Relaxed structures from a DFT study of CH adsorbed on Ru(0001) precovered with 5.9 I per nm²

They can include metastable forms and reference structures, such as a clean host or a free molecule. Learned potentials proposed many of the starting structures, and made any amorphous part.

A slab (CHI6Ru64), relaxed in rev-vdW-DF2 with the first 32 atoms held:
72
Lattice="10.8425 0 0 -5.4212 9.3898 0 0 0 22.5" pbc="T T F"
Ru 0 1.565 6
Ru 2.711 1.565 6
Ru 5.421 1.565 6
Ru 8.132 1.565 6
Ru -1.355 3.912 6
Ru 1.355 3.912 6
Ru 4.066 3.912 6
Ru 6.777 3.912 6
Ru -2.711 6.26 6
Ru 0 6.26 6
Ru 2.711 6.26 6
Ru 5.421 6.26 6
Ru -4.066 8.607 6
Ru -1.355 8.607 6
Ru 1.355 8.607 6
Ru 4.066 8.607 6
Ru 1.355 0.783 8.138
Ru 4.066 0.783 8.138
Ru 6.777 0.783 8.138
Ru 9.487 0.783 8.138
Ru 0 3.13 8.138
Ru 2.711 3.13 8.138
Ru 5.421 3.13 8.138
Ru 8.132 3.13 8.138
Ru -1.355 5.477 8.138
Ru 1.355 5.477 8.138
Ru 4.066 5.477 8.138
Ru 6.777 5.477 8.138
Ru -2.711 7.825 8.138
Ru 0 7.825 8.138
Ru 2.711 7.825 8.138
Ru 5.421 7.825 8.138
Ru 0.003 1.555 10.272
Ru 2.69 1.573 10.308
Ru 5.421 1.567 10.269
Ru 8.154 1.563 10.259
Ru -1.351 3.898 10.278
Ru 1.365 3.898 10.285
Ru 4.066 3.905 10.273
Ru 6.772 3.911 10.26
Ru 5.425 6.249 10.27
Ru -2.709 6.258 10.251
Ru 0.006 6.255 10.255
Ru 2.716 6.258 10.264
Ru -4.068 8.617 10.292
Ru -1.349 8.607 10.266
Ru 1.363 8.61 10.255
Ru 4.076 8.612 10.268
Ru 4.075 0.777 12.329
Ru 6.805 0.767 12.318
Ru 5.433 3.146 12.326
Ru 8.102 3.128 12.33
Ru -1.354 5.49 12.294
Ru 1.348 5.484 12.319
Ru 4.048 5.486 12.32
Ru 6.791 5.461 12.309
Ru -2.699 7.809 12.299
Ru 0.016 7.832 12.303
Ru 2.73 7.842 12.326
Ru 5.43 7.802 12.344
Ru 9.413 0.747 12.37
Ru 2.747 3.144 12.38
Ru -0.009 3.192 12.426
Ru 1.384 0.742 12.473
C -0.11 1.568 13.582
I 6.815 3.944 14.588
I -0.121 4.872 14.582
I -3.772 8.406 14.641
I 0.144 9.285 14.572
H -0.143 1.579 14.684
I 3.498 6.756 14.669
I 3.016 2.844 15.03

A slab (CHI6Ru64), relaxed in rev-vdW-DF2 with the first 32 atoms held:
72
Lattice="10.8425 0 0 -5.4212 9.3898 0 0 0 22.5" pbc="T T F"
Ru 0 1.565 6
Ru 2.711 1.565 6
Ru 5.421 1.565 6
Ru 8.132 1.565 6
Ru -1.355 3.912 6
Ru 1.355 3.912 6
Ru 4.066 3.912 6
Ru 6.777 3.912 6
Ru -2.711 6.26 6
Ru 0 6.26 6
Ru 2.711 6.26 6
Ru 5.421 6.26 6
Ru -4.066 8.607 6
Ru -1.355 8.607 6
Ru 1.355 8.607 6
Ru 4.066 8.607 6
Ru 1.355 0.783 8.138
Ru 4.066 0.783 8.138
Ru 6.777 0.783 8.138
Ru 9.487 0.783 8.138
Ru 0 3.13 8.138
Ru 2.711 3.13 8.138
Ru 5.421 3.13 8.138
Ru 8.132 3.13 8.138
Ru -1.355 5.477 8.138
Ru 1.355 5.477 8.138
Ru 4.066 5.477 8.138
Ru 6.777 5.477 8.138
Ru -2.711 7.825 8.138
Ru 0 7.825 8.138
Ru 2.711 7.825 8.138
Ru 5.421 7.825 8.138
Ru 0.009 1.575 10.269
Ru 2.718 1.572 10.288
Ru 5.424 1.561 10.274
Ru 8.134 1.569 10.263
Ru -1.338 3.914 10.261
Ru 1.354 3.904 10.277
Ru 4.04 3.911 10.296
Ru 6.787 3.913 10.277
Ru 0.009 6.242 10.298
Ru -2.71 6.262 10.265
Ru 2.703 6.252 10.26
Ru 5.428 6.253 10.252
Ru -4.055 8.595 10.258
Ru -1.349 8.598 10.272
Ru 1.359 8.61 10.267
Ru 4.075 8.611 10.253
Ru 1.35 0.745 12.32
Ru 4.067 0.771 12.322
Ru 6.797 0.801 12.326
Ru 9.5 0.798 12.33
Ru 5.412 3.143 12.319
Ru 8.169 3.115 12.338
Ru -1.398 5.482 12.347
Ru 4.082 5.502 12.305
Ru 6.754 5.487 12.324
Ru -2.704 7.806 12.323
Ru 0.028 7.837 12.329
Ru 2.727 7.831 12.292
Ru 5.424 7.82 12.294
Ru -0.065 3.108 12.369
Ru 1.365 5.529 12.441
Ru 2.735 3.071 12.477
C 1.262 3.896 13.6
I 5.268 5.07 14.633
I 1.584 7.195 14.608
I 5.411 9.249 14.581
I 7.503 1.948 14.697
H 1.21 3.89 14.701
I -2.087 6.661 14.715
I 3.479 1.681 14.756

A slab (CHI6Ru64), relaxed in rev-vdW-DF2 with the first 32 atoms held:
72
Lattice="10.8425 0 0 -5.4212 9.3898 0 0 0 22.5" pbc="T T F"
Ru 0 1.565 6
Ru 2.711 1.565 6
Ru 5.421 1.565 6
Ru 8.132 1.565 6
Ru -1.355 3.912 6
Ru 1.355 3.912 6
Ru 4.066 3.912 6
Ru 6.777 3.912 6
Ru -2.711 6.26 6
Ru 0 6.26 6
Ru 2.711 6.26 6
Ru 5.421 6.26 6
Ru -4.066 8.607 6
Ru -1.355 8.607 6
Ru 1.355 8.607 6
Ru 4.066 8.607 6
Ru 1.355 0.783 8.138
Ru 4.066 0.783 8.138
Ru 6.777 0.783 8.138
Ru 9.487 0.783 8.138
Ru 0 3.13 8.138
Ru 2.711 3.13 8.138
Ru 5.421 3.13 8.138
Ru 8.132 3.13 8.138
Ru -1.355 5.477 8.138
Ru 1.355 5.477 8.138
Ru 4.066 5.477 8.138
Ru 6.777 5.477 8.138
Ru -2.711 7.825 8.138
Ru 0 7.825 8.138
Ru 2.711 7.825 8.138
Ru 5.421 7.825 8.138
Ru 0.005 1.566 10.264
Ru 2.711 1.582 10.297
Ru 5.431 1.569 10.266
Ru 8.142 1.56 10.268
Ru -1.334 3.909 10.256
Ru 1.353 3.898 10.271
Ru 4.058 3.918 10.286
Ru 6.778 3.905 10.265
Ru 0.003 6.247 10.282
Ru -2.714 6.262 10.261
Ru 2.705 6.255 10.279
Ru 5.427 6.258 10.252
Ru -4.055 8.596 10.268
Ru -1.358 8.613 10.265
Ru 1.358 8.602 10.268
Ru 4.07 8.604 10.268
Ru 1.379 0.77 12.329
Ru 4.071 0.793 12.317
Ru 6.789 0.79 12.315
Ru 5.406 3.142 12.34
Ru 8.159 3.097 12.326
Ru -1.391 5.469 12.325
Ru 4.09 5.513 12.314
Ru 6.783 5.481 12.303
Ru -2.701 7.805 12.334
Ru -0.008 7.831 12.304
Ru 2.708 7.83 12.342
Ru 5.418 7.82 12.307
Ru 9.512 0.778 12.352
Ru -0.09 3.074 12.363
Ru 1.327 5.531 12.427
Ru 2.755 3.125 12.471
C 1.216 3.865 13.569
I -2.754 6.039 14.609
I 1.111 7.108 14.632
I 2.856 0.617 14.693
I 7.277 2.005 14.678
H 1.17 3.858 14.67
I 4.237 4.286 14.659
I 4.65 8.768 14.684

A slab (CHI6Ru64), relaxed in rev-vdW-DF2 with the first 32 atoms held:
72
Lattice="10.8425 0 0 -5.4212 9.3898 0 0 0 22.5" pbc="T T F"
Ru 0 1.565 6
Ru 2.711 1.565 6
Ru 5.421 1.565 6
Ru 8.132 1.565 6
Ru -1.355 3.912 6
Ru 1.355 3.912 6
Ru 4.066 3.912 6
Ru 6.777 3.912 6
Ru -2.711 6.26 6
Ru 0 6.26 6
Ru 2.711 6.26 6
Ru 5.421 6.26 6
Ru -4.066 8.607 6
Ru -1.355 8.607 6
Ru 1.355 8.607 6
Ru 4.066 8.607 6
Ru 1.355 0.783 8.138
Ru 4.066 0.783 8.138
Ru 6.777 0.783 8.138
Ru 9.487 0.783 8.138
Ru 0 3.13 8.138
Ru 2.711 3.13 8.138
Ru 5.421 3.13 8.138
Ru 8.132 3.13 8.138
Ru -1.355 5.477 8.138
Ru 1.355 5.477 8.138
Ru 4.066 5.477 8.138
Ru 6.777 5.477 8.138
Ru -2.711 7.825 8.138
Ru 0 7.825 8.138
Ru 2.711 7.825 8.138
Ru 5.421 7.825 8.138
Ru 5.426 6.26 10.244
Ru 0.002 1.565 10.269
Ru 2.732 1.567 10.293
Ru 5.433 1.56 10.276
Ru 8.137 1.561 10.268
Ru -1.338 3.921 10.264
Ru 1.366 3.907 10.265
Ru 4.076 3.888 10.274
Ru 6.765 3.888 10.276
Ru 0.002 6.248 10.267
Ru -2.709 6.259 10.266
Ru 2.708 6.263 10.26
Ru -4.058 8.61 10.261
Ru -1.348 8.62 10.296
Ru 1.351 8.606 10.261
Ru 4.067 8.608 10.27
Ru 1.368 0.789 12.315
Ru 0.006 3.137 12.312
Ru 8.163 3.132 12.311
Ru 2.7 3.157 12.345
Ru -1.382 5.49 12.333
Ru 1.339 5.485 12.316
Ru 4.073 5.478 12.281
Ru 6.765 5.463 12.292
Ru -2.721 7.798 12.33
Ru 0.014 7.786 12.333
Ru 5.422 7.821 12.297
Ru 2.723 7.852 12.338
Ru 6.837 0.738 12.355
Ru 9.473 0.779 12.363
Ru 4.024 0.748 12.465
Ru 5.426 3.17 12.464
C 5.547 1.485 13.601
I -1.306 2.675 14.622
I 4.03 4.178 14.609
I -2.989 6.154 14.606
I 4.23 8.234 14.649
I 2.522 0.637 14.741
H 5.575 1.464 14.702
I 0.727 6.633 14.712
